Relaxed point defects in GeZn3Te5 (P1)

Each is one defect in a periodic cell, named by the atoms that it adds and removes. Nearby atoms may have rearranged, and its site needn't be the most stable one. Unless it was free, the lattice is the bulk crystal's, which may come from another functional.

One Ge vacancy (Ge6Te35Zn21), relaxed in r2SCAN+rVV10:
62
Lattice="3.646 9.2887 5.0361 -12.1498 2.0815 4.9987 -13.3293 1.0498 20.078" pbc="T T T"
Te -1.118 1.373 1.787
Ge -4.82 2.074 5.02
Te -9.858 1.551 5.704
Zn -8.683 3.922 5.904
Zn -1.282 3.964 5.964
Te -6.131 3.588 6.746
Zn -4.765 5.895 7.082
Te -9.624 5.495 7.837
Te -2.273 5.574 7.856
Te -6.208 7.299 8.684
Zn -6.102 2.269 9.063
Zn -13.421 2.372 9.11
Zn -4.705 9.366 9.137
Te -9.564 8.978 9.464
Te -2.194 8.997 9.715
Te -10.916 1.812 9.841
Ge -9.72 4.099 10.026
Zn -6.197 5.999 10.916
Te -7.325 3.622 10.972
Te -14.623 3.692 11.05
Te -10.889 5.675 11.817
Zn -9.571 8.125 12.055
Te -7.108 7.623 12.813
Te -11.05 9.404 13.719
Te -3.834 9.407 13.667
Te -12.296 2.05 14.05
Zn -10.942 4.284 14.178
Te -15.693 3.902 14.646
Te -8.389 3.87 14.728
Ge -14.558 6.231 15.013
Ge -7.27 6.198 14.985
Zn -11.046 8.054 15.921
Te -12.219 5.689 16.028
Te -15.807 7.718 16.799
Te -8.507 7.685 16.796
Zn -16.222 2.96 16.962
Zn -14.465 10.054 17.15
Zn -7.241 10.055 17.321
Te -11.971 9.658 17.859
Te -17.117 4.212 18.925
Zn -15.761 6.412 19.128
Te -13.294 5.898 19.82
Ge -12.097 8.185 19.989
Te -9.746 7.567 20.936
Zn -15.947 10.197 20.922
Te -17.049 7.807 20.971
Zn -16.894 2.876 21.184
Zn -8.442 9.85 21.255
Te -13.359 9.736 21.782
Zn -20.507 4.86 22.161
Zn -13.387 4.745 22.277
Te -18.03 4.544 22.934
Te -16.845 11.748 22.892
Te -22.123 6.168 23.685
Te -14.688 6.331 23.829
Te -9.36 10.354 23.873
Zn -20.662 8.31 24.028
Zn -13.276 8.462 24.175
Te -18.11 7.958 24.71
Ge -16.895 10.247 25.013
Te -14.532 9.824 26.029
Te -18.031 11.732 26.865
